Relaxed structures: F-43m NiMnSb(111) on P63/mmc Mg(0001)

4 cells of NiMnSb(111) on 7 of Mg(0001), with [1-10] along [5-4-10]; the film is strained by +0.2% and +0.2% in the plane and −0.2% along its normal. The learned potential PET-MAD placed the film on the substrate, for up to three pairs of terminations. DFT then relaxed up to 6 Å on each side of the interface, with the rest of the substrate held and the rest of the film rigid, and the same atoms of each slab alone.

The interface (35 Mg, 16 Mn, 16 Ni and 16 Sb atoms), relaxed in r2SCAN+rVV10:
83
Lattice="-1.5709 8.1625 0 -6.2835 -5.4417 0 0 0 38.4" pbc="T T F"
Mg -6.283 -1.814 6.939
Mg -3.142 -1.814 6.939
Mg -4.713 0.907 6.939
Mg -1.571 0.907 6.939
Mg -6.283 3.628 6.939
Mg -3.142 3.628 6.939
Mg -1.571 6.349 6.939
Mg -6.282 -3.629 9.556
Mg -4.711 -0.908 9.556
Mg -1.57 -0.908 9.556
Mg -6.282 1.813 9.556
Mg -3.14 1.813 9.556
Mg -4.711 4.534 9.556
Mg -1.57 4.534 9.556
Mg -6.284 -1.814 12.153
Mg -3.142 -1.814 12.153
Mg -4.713 0.907 12.153
Mg -1.571 0.907 12.153
Mg -6.284 3.628 12.153
Mg -3.142 3.628 12.153
Mg -1.571 6.349 12.153
Mg -4.709 -0.958 14.694
Mg -6.348 1.854 14.695
Mg -3.099 1.873 14.703
Mg -6.285 -3.609 14.816
Mg -1.561 -0.866 14.902
Mg -1.564 4.525 14.893
Mg -4.747 4.56 14.889
Mg -4.713 0.897 16.9
Mg -5.798 -1.921 17.716
Mg -2.855 -1.446 17.651
Mg -1.704 1.367 17.713
Mg -6.613 3.272 17.725
Mg -3.611 3.666 17.655
Mg -1.373 5.919 17.657
Mn -4.719 0.911 19.588
Mn -3.869 -3.169 19.662
Mn -0.801 -0.504 19.658
Mn -1.603 3.674 19.657
Ni -6.28 -3.625 20.002
Ni -3.142 -0.902 20.28
Ni -7.066 0.455 20.295
Ni -3.925 3.172 20.295
Sb -5.498 -1.37 21.128
Sb -2.336 1.366 21.126
Sb -6.293 2.737 21.132
Sb -3.138 5.45 21.181
Mn -6.277 -3.622 22.8
Mn -3.138 -0.899 22.866
Mn -7.061 0.457 22.871
Mn -3.924 3.175 22.866
Ni -5.496 -1.366 23.68
Ni -2.341 1.365 23.679
Ni -6.285 2.73 23.682
Ni -3.138 5.443 23.706
Sb -3.922 -3.171 24.536
Sb -0.78 -0.45 24.536
Sb -4.707 0.91 24.536
Sb -1.566 3.631 24.536
Mn -5.493 -1.357 26.226
Mn -2.351 1.364 26.226
Mn -6.278 2.724 26.226
Mn -3.137 5.445 26.226
Ni -3.922 -3.171 27.071
Ni -0.78 -0.45 27.071
Ni -4.707 0.91 27.071
Ni -1.566 3.631 27.071
Sb -6.278 -3.625 27.916
Sb -3.137 -0.904 27.916
Sb -7.064 0.457 27.916
Sb -3.922 3.177 27.916
Mn -3.922 -3.171 29.606
Mn -0.78 -0.45 29.606
Mn -4.707 0.91 29.606
Mn -1.566 3.631 29.606
Ni -6.278 -3.625 30.451
Ni -3.137 -0.904 30.451
Ni -7.064 0.457 30.451
Ni -3.922 3.177 30.451
Sb -5.493 -1.357 31.296
Sb -2.351 1.364 31.296
Sb -6.278 2.724 31.296
Sb -3.137 5.445 31.296

The strained slab of F-43m NiMnSb(111) alone (16 Mn, 16 Ni and 16 Sb atoms), relaxed in r2SCAN+rVV10:
48
Lattice="-1.5709 8.1625 0 -6.2835 -5.4417 0 0 0 25.6" pbc="T T F"
Mn -3.919 -3.168 6.978
Mn -0.777 -0.447 6.978
Mn -4.704 0.913 6.978
Mn -1.562 3.634 6.978
Ni -6.274 -3.617 7.762
Ni -3.132 -0.896 7.762
Ni -7.059 0.464 7.762
Ni -3.917 3.185 7.762
Sb -5.487 -1.348 8.52
Sb -2.346 1.373 8.52
Sb -6.273 2.734 8.52
Sb -3.131 5.455 8.52
Mn -6.277 -3.625 10.263
Mn -3.135 -0.904 10.263
Mn -7.062 0.456 10.263
Mn -3.92 3.177 10.263
Ni -5.491 -1.358 11.091
Ni -2.349 1.363 11.091
Ni -6.277 2.724 11.091
Ni -3.135 5.444 11.091
Sb -3.92 -3.17 11.955
Sb -0.778 -0.45 11.955
Sb -4.705 0.911 11.955
Sb -1.563 3.632 11.955
Mn -5.49 -1.356 13.645
Mn -2.349 1.364 13.645
Mn -6.276 2.725 13.645
Mn -3.134 5.446 13.645
Ni -3.92 -3.17 14.49
Ni -0.778 -0.45 14.49
Ni -4.705 0.911 14.49
Ni -1.563 3.632 14.49
Sb -6.276 -3.624 15.335
Sb -3.134 -0.903 15.335
Sb -7.061 0.458 15.335
Sb -3.92 3.178 15.335
Mn -3.92 -3.17 17.025
Mn -0.778 -0.45 17.025
Mn -4.705 0.911 17.025
Mn -1.563 3.632 17.025
Ni -6.276 -3.624 17.87
Ni -3.134 -0.903 17.87
Ni -7.061 0.458 17.87
Ni -3.92 3.178 17.87
Sb -5.49 -1.356 18.715
Sb -2.349 1.364 18.715
Sb -6.276 2.725 18.715
Sb -3.134 5.446 18.715
